Relaxed structures: Cmcm Pd3S(111) on R-3m PdCoO2(01-12)

3 cells of Pd3S(111) on 6 of PdCoO2(01-12), with [01-1] along [4-1-3-1]; the film is strained by +0.7% and −1.5% in the plane and +0.9% along its normal. The learned potential PET-MAD placed the film on the substrate, for up to three pairs of terminations. DFT then relaxed up to 6 Å on each side of the interface, with the rest of the substrate held and the rest of the film rigid, and the same atoms of each slab alone.

The interface (30 Co, 60 O, 102 Pd and 24 S atoms), relaxed in r2SCAN+rVV10:
216
Lattice="5.634 6.133 0 -11.2681 6.133 0 0 0 38.4" pbc="T T F"
O -4.225 2.368 6.828
O -1.408 2.368 6.828
O 1.409 2.368 6.828
O -7.042 8.501 6.828
O -4.225 8.501 6.828
O -1.408 8.501 6.828
Co -5.633 3.41 7.371
Co -2.816 3.41 7.371
Co 0.001 3.41 7.371
Co 2.818 3.41 7.371
Pd -9.857 6.617 7.398
Pd -7.04 6.617 7.398
Pd -4.223 6.617 7.398
Pd -1.406 6.617 7.398
Pd 1.411 6.617 7.398
Pd 4.228 6.617 7.398
Co -5.633 9.543 7.371
Co -2.816 9.543 7.371
O -7.041 4.635 7.814
O -4.224 4.635 7.814
O -1.407 4.635 7.814
O 1.41 4.635 7.814
O 4.227 4.635 7.814
O -4.224 10.768 7.814
O -2.816 3.045 9.173
O 0.001 3.045 9.173
O -8.45 9.178 9.173
O -5.633 9.178 9.173
O -2.816 9.178 9.173
O 0.001 9.178 9.173
Pd 0.001 1.116 9.705
Co -7.043 4.186 9.677
Co -4.226 4.186 9.677
Co -1.409 4.186 9.677
Co 1.408 4.186 9.677
Pd -8.45 7.249 9.705
Pd -5.633 7.249 9.705
Pd -2.816 7.249 9.705
Pd 0.001 7.249 9.705
Pd 2.818 7.249 9.705
Co -7.043 10.319 9.677
Co -4.226 10.319 9.677
O -8.45 5.323 10.214
O -5.633 5.323 10.214
O -2.816 5.323 10.214
O 0.001 5.323 10.214
O 2.818 5.323 10.214
O -5.633 11.457 10.214
O -4.224 3.7 11.51
O -1.407 3.7 11.51
O 1.41 3.7 11.51
O -7.041 9.833 11.51
O -4.224 9.833 11.51
O -1.407 9.833 11.51
Pd -1.409 1.773 12.038
Pd 1.409 1.773 12.038
Co -8.451 4.839 12.038
Co -5.634 4.839 12.038
Co -2.817 4.839 12.038
Co 0 4.839 12.038
Co 2.817 4.839 12.038
Pd -7.043 7.906 12.038
Pd -4.226 7.906 12.038
Pd -1.409 7.906 12.038
Pd 1.408 7.906 12.038
Co -5.634 10.972 12.038
O -9.858 5.982 12.552
O -7.043 5.98 12.57
O -4.226 5.982 12.559
O -1.407 5.982 12.568
O 1.407 5.983 12.569
O 4.224 5.983 12.557
O -5.635 4.348 13.865
O -2.816 4.356 13.865
O 0 4.358 13.865
O 2.81 4.353 13.864
O -5.633 10.488 13.853
O -2.813 10.481 13.861
Pd -2.825 2.431 14.39
Pd 0.003 2.428 14.36
Co -9.852 5.499 14.375
Co -7.043 5.484 14.403
Co -4.229 5.499 14.388
Co -1.407 5.5 14.403
Co 1.404 5.496 14.408
Co 4.224 5.495 14.383
Pd -8.452 8.559 14.382
Pd -5.644 8.556 14.353
Pd -2.801 8.556 14.376
Pd -0.002 8.56 14.411
O 0.005 0.505 14.871
O -8.441 6.633 14.912
O -5.649 6.637 14.889
O -2.814 6.636 14.9
O 2.812 6.634 14.915
O -0.001 6.64 14.955
O -4.245 5.036 16.212
O -1.402 5.032 16.234
O 1.407 5.014 16.239
O 4.235 5.008 16.197
O -4.21 11.175 16.194
O -7.048 5.009 16.263
Pd -4.206 9.242 16.609
Co 0.027 0.056 16.697
Pd 1.426 3.047 16.684
Pd -4.251 3.087 16.728
Pd -1.382 3.081 16.662
Co -8.463 6.213 16.738
Co -5.65 6.19 16.731
Co 2.822 6.169 16.732
Pd -7.044 9.193 16.676
Co -2.826 6.199 16.756
Co 0.01 6.187 16.778
Pd -1.404 9.193 16.799
O -4.248 7.337 17.149
O -1.397 1.159 17.155
O -9.854 7.292 17.229
O -7.069 7.292 17.271
O -1.415 7.265 17.337
O 1.44 7.293 17.276
Pd -2.623 4.422 18.631
Pd -4.461 10.98 18.901
Pd 0.079 3.075 19.043
Pd -5.03 5.517 19.04
Pd 4.498 6.455 18.998
Pd -4.859 8.22 19.035
Pd -3.314 1.934 19.224
Pd -7.062 9.844 19.237
Pd -2.332 7.103 19.294
Pd 1.892 5.244 19.463
Pd -7.485 7.062 19.485
Pd -0.179 9.112 19.489
S 2.282 2.945 20.155
S -6.887 4.989 20.248
S 0.511 6.976 20.291
Pd -0.816 5.158 20.583
Pd -10.065 7.107 20.58
Pd -2.758 9.503 20.616
S -2.376 3.413 20.738
S -5.983 11.602 20.818
S -3.956 7.566 20.963
Pd -3.5 5.364 21.348
Pd -5.391 9.488 21.42
Pd -1.444 1.469 21.46
Pd 0.989 3.661 21.928
Pd -0.912 7.776 21.944
Pd -8.228 5.793 22.032
Pd -7.854 8.476 22.231
Pd -5.92 4.319 22.259
Pd 1.564 6.385 22.268
Pd -3.523 2.945 22.695
Pd 3.988 5.041 22.672
Pd -5.408 7.058 22.686
Pd 1.069 1.269 23.389
Pd -0.8 5.366 23.395
Pd -2.665 9.463 23.43
S -0.231 3.181 23.91
S -2.109 7.27 23.91
S -3.987 11.358 23.91
Pd -1.707 1.417 24.129
Pd -3.585 5.506 24.129
Pd -5.463 9.595 24.129
S -5.067 3.753 24.347
S 2.445 5.797 24.347
S -6.945 7.842 24.347
Pd 3.069 3.633 24.897
Pd -6.321 5.678 24.897
Pd 1.191 7.722 24.897
Pd -1.832 3.891 25.567
Pd -3.71 7.98 25.567
Pd -5.588 12.069 25.567
Pd 0.648 2.539 25.93
Pd -1.23 6.628 25.93
Pd -3.108 10.716 25.93
Pd 1.243 5.279 26.294
Pd -8.147 7.323 26.294
Pd -0.635 9.367 26.294
Pd -1.772 1.452 26.936
Pd -3.65 5.541 26.936
Pd -5.528 9.629 26.936
S -3.056 3.376 27.459
S 4.456 5.42 27.459
S -4.934 7.464 27.459
Pd 3.012 3.647 27.715
Pd -6.378 5.691 27.715
Pd 1.134 7.735 27.715
S 1.513 1.932 27.976
S -0.365 6.021 27.976
S -2.243 10.109 27.976
Pd 0.291 3.894 28.5
Pd -9.099 5.938 28.5
Pd -1.587 7.982 28.5
Pd -4.63 4.068 29.12
Pd 2.882 6.112 29.12
Pd -6.507 8.156 29.12
Pd -2.086 2.791 29.431
Pd -3.964 6.88 29.431
Pd -5.842 10.968 29.431
Pd 0.375 1.516 29.97
Pd -1.503 5.605 29.97
Pd -3.381 9.694 29.97
Pd 3.001 3.656 30.587
Pd -6.389 5.7 30.587
Pd 1.123 7.745 30.587
S -5.526 3.631 31.219
S 1.986 5.676 31.219
S -7.404 7.72 31.219
Pd 0.333 4.072 31.293
Pd -9.057 6.116 31.293
Pd -1.545 8.16 31.293
S -1.238 2.388 31.56
Pd -3.16 4.08 31.599
Pd 4.352 6.124 31.599
S -3.116 6.477 31.56
Pd -5.038 8.168 31.599
S -4.995 10.566 31.56

The strained slab of Cmcm Pd3S(111) alone (72 Pd and 24 S atoms), relaxed in r2SCAN+rVV10:
96
Lattice="5.634 6.133 0 -11.2681 6.133 0 0 0 25.92" pbc="T T F"
Pd -2.919 4.33 6.552
Pd 4.597 6.374 6.551
Pd -4.792 8.423 6.552
Pd -0.544 2.889 7.013
Pd -5.084 5.819 7.031
Pd -2.421 6.976 7.013
Pd 2.43 7.858 7.03
Pd -6.959 9.904 7.037
Pd -4.295 11.07 7.017
Pd -5.529 3.119 7.512
Pd 1.98 5.161 7.512
Pd -7.416 7.203 7.507
S 2.424 2.943 7.996
S -6.965 4.988 7.997
S 0.547 7.033 7.996
Pd -0.797 5.243 8.332
Pd -10.19 7.29 8.335
Pd -2.672 9.331 8.33
S -2.25 3.44 8.49
S -4.127 7.529 8.489
S -6.006 11.618 8.49
Pd -1.565 1.328 9.209
Pd -3.441 5.419 9.209
Pd -5.313 9.51 9.211
Pd 0.984 3.669 9.74
Pd -8.41 5.711 9.738
Pd -0.895 7.757 9.74
Pd -5.982 4.352 10.061
Pd 1.53 6.395 10.061
Pd -7.858 8.438 10.058
Pd -3.54 2.962 10.413
Pd 3.971 5.004 10.413
Pd -5.416 7.052 10.414
Pd -2.737 9.425 11.149
Pd 1.022 1.249 11.152
Pd -0.858 5.337 11.15
S -0.265 3.164 11.675
S -2.143 7.252 11.675
S -4.021 11.341 11.675
Pd -1.742 1.4 11.894
Pd -3.62 5.488 11.894
Pd -5.498 9.577 11.894
S -5.102 3.736 12.112
S 2.41 5.78 12.112
S -6.98 7.824 12.112
Pd 3.034 3.616 12.662
Pd -6.356 5.66 12.662
Pd 1.156 7.704 12.662
Pd -1.866 3.874 13.332
Pd -3.744 7.963 13.332
Pd -5.622 12.051 13.332
Pd 0.614 2.521 13.695
Pd -1.265 6.61 13.695
Pd -3.143 10.699 13.695
Pd 1.208 5.261 14.059
Pd -8.182 7.305 14.059
Pd -0.67 9.35 14.059
Pd -1.806 1.435 14.701
Pd -3.684 5.523 14.701
Pd -5.562 9.612 14.701
S -3.091 3.358 15.223
S 4.421 5.402 15.223
S -4.969 7.447 15.223
Pd 2.977 3.629 15.48
Pd -6.413 5.673 15.48
Pd 1.099 7.718 15.48
S 1.478 1.914 15.74
S -0.4 6.003 15.74
S -2.278 10.092 15.74
Pd 0.256 3.876 16.265
Pd -9.134 5.92 16.265
Pd -1.622 7.965 16.265
Pd -4.664 4.05 16.885
Pd 2.848 6.095 16.885
Pd -6.542 8.139 16.885
Pd -2.12 2.774 17.196
Pd -3.998 6.862 17.196
Pd -5.876 10.951 17.196
Pd 0.34 1.499 17.735
Pd -1.538 5.587 17.735
Pd -3.416 9.676 17.735
Pd 2.966 3.639 18.352
Pd -6.424 5.683 18.352
Pd 1.088 7.727 18.352
S -5.561 3.614 18.984
S 1.951 5.658 18.984
S -7.439 7.702 18.984
Pd 0.298 4.054 19.057
Pd -9.092 6.098 19.057
Pd -1.58 8.143 19.057
S -1.273 2.371 19.325
S -3.151 6.459 19.325
S -5.029 10.548 19.325
Pd -3.195 4.062 19.364
Pd 4.317 6.106 19.364
Pd -5.073 8.151 19.364

The interface (30 Co, 60 O, 102 Pd and 24 S atoms), relaxed in r2SCAN+rVV10:
216
Lattice="5.634 6.133 0 -11.2681 6.133 0 0 0 38.4" pbc="T T F"
O -4.225 2.368 6.691
O -1.408 2.368 6.691
O 1.409 2.368 6.691
O -7.042 8.501 6.691
O -4.225 8.501 6.691
O -1.408 8.501 6.691
Co -5.633 3.41 7.234
Co -2.816 3.41 7.234
Co 0.001 3.41 7.234
Co 2.818 3.41 7.234
Co -5.633 9.543 7.234
Co -2.816 9.543 7.234
Pd -9.857 6.617 7.261
Pd -7.04 6.617 7.261
Pd -4.223 6.617 7.261
Pd -1.406 6.617 7.261
Pd 1.411 6.617 7.261
Pd 4.228 6.617 7.261
O -7.041 4.635 7.677
O -4.224 4.635 7.677
O -1.407 4.635 7.677
O 1.41 4.635 7.677
O 4.227 4.635 7.677
O -4.224 10.768 7.677
O -2.816 3.045 9.036
O 0.001 3.045 9.036
O -8.45 9.178 9.036
O -5.633 9.178 9.036
O -2.816 9.178 9.036
O 0.001 9.178 9.036
Co -7.043 4.186 9.539
Co -4.226 4.186 9.539
Co -1.409 4.186 9.539
Co 1.408 4.186 9.539
Co -7.043 10.319 9.539
Co -4.226 10.319 9.539
Pd 0.001 1.116 9.568
Pd -8.45 7.249 9.568
Pd -5.633 7.249 9.568
Pd -2.816 7.249 9.568
Pd 0.001 7.249 9.568
Pd 2.818 7.249 9.568
O -8.45 5.323 10.077
O -5.633 5.323 10.077
O -2.816 5.323 10.077
O 0.001 5.323 10.077
O 2.818 5.323 10.077
O -5.633 11.457 10.077
O -4.224 3.7 11.372
O -1.407 3.7 11.372
O 1.41 3.7 11.372
O -7.041 9.833 11.372
O -4.224 9.833 11.372
O -1.407 9.833 11.372
Pd -1.409 1.773 11.901
Pd 1.409 1.773 11.901
Co -8.451 4.839 11.901
Co -5.634 4.839 11.901
Co -2.817 4.839 11.901
Co 0 4.839 11.901
Co 2.817 4.839 11.901
Pd -7.043 7.906 11.901
Pd -4.226 7.906 11.901
Pd -1.409 7.906 11.901
Pd 1.408 7.906 11.901
Co -5.634 10.972 11.901
O -9.862 5.982 12.431
O -7.043 5.982 12.428
O -4.229 5.981 12.42
O -1.408 5.98 12.413
O 1.41 5.981 12.423
O 4.226 5.981 12.439
O -2.823 4.348 13.717
O 0.003 4.348 13.721
O -5.643 4.35 13.723
O 2.823 4.351 13.729
O -5.636 10.487 13.733
O -2.825 10.488 13.724
Pd -2.817 2.425 14.238
Pd -0.008 2.421 14.243
Co -4.238 5.495 14.249
Co -1.409 5.495 14.234
Pd -8.445 8.562 14.246
Pd -5.652 8.556 14.242
Pd -2.817 8.559 14.211
Pd -0.008 8.555 14.223
Co -9.869 5.501 14.272
Co -7.046 5.489 14.263
Co 1.409 5.494 14.254
Co 4.232 5.492 14.282
O -2.819 6.636 14.707
O -0.003 6.633 14.738
O -0.009 0.506 14.811
O -8.45 6.633 14.767
O -5.649 6.632 14.781
O 2.822 6.63 14.773
O -7.059 5.004 16.094
O -4.231 5.015 16.072
O -1.412 5.036 16.051
O 1.402 5.036 16.084
O 4.228 5.021 16.137
O -4.223 11.165 16.102
Pd -4.251 3.058 16.523
Pd -1.41 3.094 16.524
Pd 1.405 3.101 16.523
Co -2.823 6.223 16.532
Pd -4.216 9.184 16.468
Co -8.436 6.221 16.567
Co -5.646 6.165 16.635
Co -0.014 6.214 16.585
Co 2.808 6.213 16.577
Pd -7.061 9.177 16.588
Pd -1.411 9.173 16.551
Co 0.011 0.052 16.686
O -4.238 7.296 16.979
O 1.393 7.302 17.006
O -1.436 1.174 17.105
O -9.812 7.346 17.063
O -7.059 7.276 17.105
O -1.411 7.287 17.071
Pd -5.449 9.423 18.848
S -1.564 3.833 18.872
S -5.736 5.373 18.917
Pd -3.096 5.67 18.872
S -5.346 11.766 18.937
Pd -2.201 1.648 19.14
Pd -0.194 5.606 19.117
Pd -9.482 7.457 19.181
Pd -1.728 9.819 19.156
Pd -4.609 3.329 19.295
S -3.254 8.135 19.284
S -7.896 9.234 19.268
S 1.261 7.206 19.686
Pd 2.484 5.194 19.797
Pd -6.775 7.213 19.955
Pd 0.056 3.045 20.462
Pd -3.758 11.112 20.547
Pd -1.882 7.057 20.787
Pd 4.979 6.359 20.914
Pd -2.386 4.199 21.087
Pd -4.857 5.651 21.192
Pd -4.354 8.474 21.207
Pd -6.924 9.738 21.343
Pd 2.319 7.653 21.598
Pd -9.499 7.418 21.936
Pd -0.063 5.395 22.029
Pd -1.945 9.527 21.973
S 1.165 3.447 22.535
S -8.245 5.501 22.531
S -0.672 7.603 22.62
Pd -4.902 3.279 22.802
Pd 2.663 5.187 22.784
Pd -6.779 7.227 22.768
S -1.479 0.843 22.969
S -3.416 4.978 22.977
S -5.41 9.014 23.125
Pd -2.155 3.01 23.602
Pd -4.074 7.079 23.61
Pd -5.9 11.205 23.556
Pd -6.653 4.788 24.22
Pd 0.859 6.832 24.22
Pd -8.531 8.877 24.22
Pd 0.257 4.096 24.583
Pd -9.133 6.14 24.583
Pd -1.621 8.185 24.583
Pd -0.337 1.357 24.947
Pd -2.215 5.445 24.947
Pd -4.093 9.534 24.947
Pd -4.82 3.138 25.612
Pd 2.692 5.182 25.612
Pd -6.698 7.226 25.612
S -5.448 5.3 26.164
S 2.064 7.344 26.164
S -7.326 9.389 26.164
Pd -2.094 2.975 26.383
Pd -3.972 7.064 26.383
Pd -5.85 11.153 26.383
S -0.612 4.728 26.601
S -10.002 6.772 26.601
S -2.49 8.817 26.601
Pd 0.668 2.799 27.109
Pd -8.722 4.843 27.109
Pd -1.21 6.887 27.109
Pd -3.871 4.542 27.854
Pd 3.641 6.586 27.854
Pd -5.749 8.63 27.854
Pd 3.044 3.87 28.209
Pd -6.346 5.915 28.209
Pd 1.166 7.959 28.209
Pd 0.623 5.213 28.521
Pd -8.767 7.257 28.521
Pd -1.255 9.302 28.521
Pd -1.897 2.906 29.06
Pd -3.775 6.995 29.06
Pd -5.653 11.083 29.06
S -0.715 0.933 29.781
S -2.593 5.022 29.781
S -4.471 9.111 29.781
Pd 0.748 2.728 29.953
Pd -8.642 4.773 29.953
Pd -1.13 6.817 29.953
S 2.086 4.528 30.305
S -7.304 6.573 30.305
S 0.208 8.617 30.305
Pd -5.905 4.694 30.74
Pd 1.607 6.739 30.74
Pd -7.784 8.783 30.74
Pd -3.522 3.328 31.243
Pd 3.99 5.372 31.243
Pd -5.4 7.417 31.243
Pd -0.887 4.463 31.271
Pd -10.277 6.507 31.271
Pd -2.765 8.552 31.271
Pd -1.377 1.843 31.728
Pd -3.255 5.932 31.728
Pd -5.133 10.021 31.728

The strained slab of Cmcm Pd3S(111) alone (72 Pd and 24 S atoms), relaxed in r2SCAN+rVV10:
96
Lattice="5.634 6.133 0 -11.2681 6.133 0 0 0 25.92" pbc="T T F"
Pd -1.663 1.485 6.497
Pd -3.546 5.574 6.5
Pd -5.431 9.664 6.503
S -1.637 3.857 6.584
S -3.515 7.945 6.583
S -5.396 12.034 6.581
S -5.937 5.118 6.936
Pd -0.055 5.521 6.93
S 1.577 7.163 6.935
Pd -9.449 7.564 6.93
S -7.819 9.206 6.938
Pd -1.933 9.609 6.931
Pd -4.869 3.143 7.593
Pd 2.643 5.188 7.593
Pd -6.75 7.231 7.594
Pd -0.044 2.97 8.203
Pd -1.921 7.059 8.201
Pd -3.8 11.147 8.2
Pd -2.475 4.294 8.689
Pd 5.038 6.336 8.689
Pd -4.353 8.382 8.688
Pd -5.013 5.61 9.027
Pd 2.501 7.654 9.025
Pd -6.893 9.697 9.028
Pd -0.122 5.365 9.692
Pd -9.513 7.408 9.693
Pd -2.001 9.452 9.693
S 1.137 3.439 10.189
S -8.254 5.483 10.188
S -0.741 7.527 10.188
Pd -4.893 3.131 10.437
Pd 2.618 5.176 10.438
Pd -6.771 7.219 10.438
S -3.433 4.893 10.674
S 4.08 6.937 10.674
S -5.31 8.981 10.674
Pd -2.151 2.981 11.222
Pd -4.029 7.069 11.222
Pd -5.907 11.158 11.222
Pd -6.656 4.748 11.865
Pd 0.856 6.792 11.865
Pd -8.534 8.836 11.865
Pd 0.255 4.056 12.228
Pd -9.136 6.1 12.228
Pd -1.624 8.145 12.228
Pd -0.34 1.316 12.592
Pd -2.218 5.405 12.592
Pd -4.096 9.493 12.592
Pd -4.823 3.097 13.257
Pd 2.689 5.142 13.257
Pd -6.701 7.186 13.257
S -5.451 5.26 13.809
S 2.061 7.304 13.809
S -7.329 9.348 13.809
Pd -2.097 2.935 14.028
Pd -3.975 7.024 14.028
Pd -5.853 11.112 14.028
S -0.615 4.688 14.247
S -10.005 6.732 14.247
S -2.493 8.777 14.247
Pd 0.666 2.758 14.754
Pd -8.725 4.803 14.754
Pd -1.212 6.847 14.754
Pd -3.874 4.501 15.499
Pd 3.639 6.546 15.499
Pd -5.752 8.59 15.499
Pd 3.041 3.83 15.854
Pd -6.349 5.874 15.854
Pd 1.163 7.919 15.854
Pd 0.62 5.173 16.166
Pd -8.77 7.217 16.166
Pd -1.258 9.261 16.166
Pd -1.899 2.865 16.706
Pd -3.778 6.954 16.706
Pd -5.655 11.043 16.706
S -0.718 0.893 17.427
S -2.596 4.982 17.427
S -4.474 9.07 17.427
Pd 0.745 2.688 17.598
Pd -8.645 4.732 17.598
Pd -1.133 6.777 17.598
S 2.084 4.488 17.95
S -7.306 6.532 17.95
S 0.206 8.577 17.95
Pd -5.908 4.654 18.386
Pd 1.604 6.698 18.386
Pd -7.786 8.742 18.386
Pd -3.525 3.288 18.889
Pd -0.89 4.423 18.916
Pd 3.987 5.332 18.889
Pd -10.28 6.467 18.916
Pd -5.403 7.377 18.889
Pd -2.768 8.511 18.916
Pd -1.38 1.803 19.373
Pd -3.258 5.892 19.373
Pd -5.136 9.98 19.373
